Relaxed structures: TiAl(101) on Ti-ended Ti2AlN(0001) (211 MAX structure)

The metal film is strained to fit the substrate, and the learned potential PET-MAD placed it. DFT then relaxed the substrate's upper half and the film's two nearest planes, with the rest of the film rigid.

The substrate's slab alone (28 Al, 28 N and 56 Ti atoms), relaxed in r2SCAN+rVV10:
112
Lattice="-1.4855 7.7187 0 -13.3692 -2.5729 0 0 0 31.6335" pbc="T T F"
Al -13.369 -0.858 5.5
Al -10.398 -0.858 5.5
Al -7.427 -0.858 5.5
Al -4.456 -0.858 5.5
Al -11.884 1.715 5.5
Al -8.913 1.715 5.5
Al -5.942 1.715 5.5
Al -2.971 1.715 5.5
Al -13.369 4.288 5.5
Al -10.398 4.288 5.5
Al -7.427 4.288 5.5
Al -4.456 4.288 5.5
Al -1.485 4.288 5.5
Al -2.971 6.861 5.5
Ti -11.884 -1.715 7.725
Ti -8.913 -1.715 7.725
Ti -13.369 0.858 7.725
Ti -10.398 0.858 7.725
Ti -7.427 0.858 7.725
Ti -4.456 0.858 7.725
Ti -1.485 0.858 7.725
Ti -11.884 3.43 7.725
Ti -8.913 3.43 7.725
Ti -5.942 3.431 7.725
Ti -2.971 3.431 7.725
Ti -7.427 6.003 7.725
Ti -4.456 6.003 7.725
Ti -1.485 6.003 7.725
N -11.884 0 8.906
N -8.913 0 8.906
N -5.942 0 8.906
N -2.971 0 8.906
N 0 0 8.906
N -13.369 2.573 8.906
N -10.398 2.573 8.906
N -7.427 2.573 8.906
N -4.456 2.573 8.906
N -1.485 2.573 8.906
N -11.884 5.146 8.906
N -8.913 5.146 8.906
N -5.942 5.146 8.906
N -2.971 5.146 8.906
Ti -13.369 -0.858 10.068
Ti -10.398 -0.858 10.068
Ti -7.427 -0.858 10.068
Ti -4.456 -0.858 10.068
Ti -11.884 1.715 10.068
Ti -8.913 1.715 10.068
Ti -5.942 1.715 10.068
Ti -2.971 1.715 10.068
Ti -13.369 4.288 10.068
Ti -10.398 4.288 10.068
Ti -7.427 4.288 10.068
Ti -4.456 4.288 10.068
Ti -1.486 4.288 10.068
Ti -2.971 6.861 10.068
Al -11.884 -1.715 12.303
Al -8.913 -1.715 12.303
Al -13.369 0.858 12.303
Al -10.398 0.858 12.303
Al -7.427 0.858 12.303
Al -4.456 0.858 12.303
Al -1.485 0.858 12.303
Al -11.884 3.431 12.303
Al -8.913 3.431 12.303
Al -5.942 3.431 12.303
Al -2.971 3.431 12.303
Al -7.427 6.003 12.303
Al -4.456 6.003 12.303
Al -1.485 6.004 12.303
Ti -13.371 -0.859 14.547
Ti -10.4 -0.859 14.547
Ti -7.429 -0.859 14.547
Ti -11.886 1.714 14.547
Ti -8.915 1.714 14.547
Ti -5.944 1.714 14.547
Ti -2.973 1.714 14.547
Ti -13.371 4.287 14.547
Ti -10.4 4.287 14.547
Ti -7.429 4.287 14.547
Ti -4.458 4.287 14.547
Ti -1.487 4.287 14.547
Ti -5.944 6.86 14.547
Ti -2.973 6.86 14.547
N -11.886 -0.002 15.709
N -8.915 -0.002 15.709
N -5.944 -0.002 15.709
N -2.973 -0.002 15.709
N -13.371 2.571 15.709
N -10.4 2.571 15.709
N -7.43 2.571 15.709
N -4.459 2.571 15.709
N -1.488 2.571 15.709
N -11.886 5.144 15.709
N -8.915 5.144 15.709
N -5.944 5.144 15.709
N -2.973 5.144 15.709
N -1.488 7.717 15.709
Ti -11.886 -1.717 16.838
Ti -13.371 0.856 16.838
Ti -10.4 0.856 16.838
Ti -7.429 0.856 16.838
Ti -4.458 0.856 16.838
Ti -1.487 0.856 16.838
Ti -11.886 3.429 16.838
Ti -8.915 3.429 16.838
Ti -5.944 3.429 16.838
Ti -2.973 3.429 16.838
Ti -10.4 6.002 16.838
Ti -7.429 6.002 16.838
Ti -4.458 6.002 16.838
Ti -1.487 6.002 16.838

The strained film alone (28 Al and 28 Ti atoms), relaxed in r2SCAN+rVV10:
56
Lattice="-1.4855 7.7187 0 -13.3692 -2.5729 0 0 0 31.6335" pbc="T T F"
Al -5.92 -1.034 19.147
Al -8.254 0.804 19.147
Al -0.402 1.172 19.147
Al -10.588 2.642 19.147
Al -2.737 3.009 19.147
Al -12.923 4.48 19.147
Al -5.071 4.847 19.147
Ti -11.034 -0.325 19.259
Ti -3.182 0.043 19.259
Ti -13.368 1.513 19.259
Ti -5.516 1.881 19.259
Ti -7.85 3.719 19.259
Ti -10.185 5.556 19.259
Ti -2.333 5.924 19.259
Al -10.463 -2 21.43
Ti -7.705 -0.899 21.433
Al -12.797 -0.162 21.43
Al -4.945 0.205 21.43
Ti -10.039 0.939 21.433
Ti -2.187 1.307 21.433
Al -7.28 2.043 21.43
Ti -12.373 2.777 21.433
Ti -4.522 3.145 21.433
Al -9.614 3.881 21.43
Al -1.762 4.248 21.43
Ti -14.708 4.615 21.433
Ti -6.856 4.982 21.433
Al -4.097 6.086 21.43
Ti -12.221 -1.832 23.687
Al -9.463 -0.729 23.687
Ti -6.704 0.374 23.687
Al -11.797 1.108 23.687
Al -3.945 1.476 23.687
Ti -9.038 2.211 23.687
Ti -1.187 2.579 23.687
Al -14.131 2.946 23.687
Al -6.28 3.314 23.687
Ti -11.373 4.049 23.687
Ti -3.521 4.417 23.687
Al -8.614 5.152 23.687
Ti -5.855 6.254 23.687
Al -3.097 7.357 23.687
Ti -11.191 -0.523 25.995
Ti -3.34 -0.156 25.995
Al -8.433 0.579 25.995
Al -0.581 0.947 25.995
Ti -13.526 1.314 25.995
Ti -5.674 1.682 25.995
Al -10.767 2.417 25.995
Al -2.915 2.784 25.995
Ti -8.008 3.52 25.995
Al -13.101 4.255 25.995
Al -5.249 4.622 25.995
Ti -10.342 5.358 25.995
Ti -2.491 5.725 25.995
Al -7.584 6.46 25.995
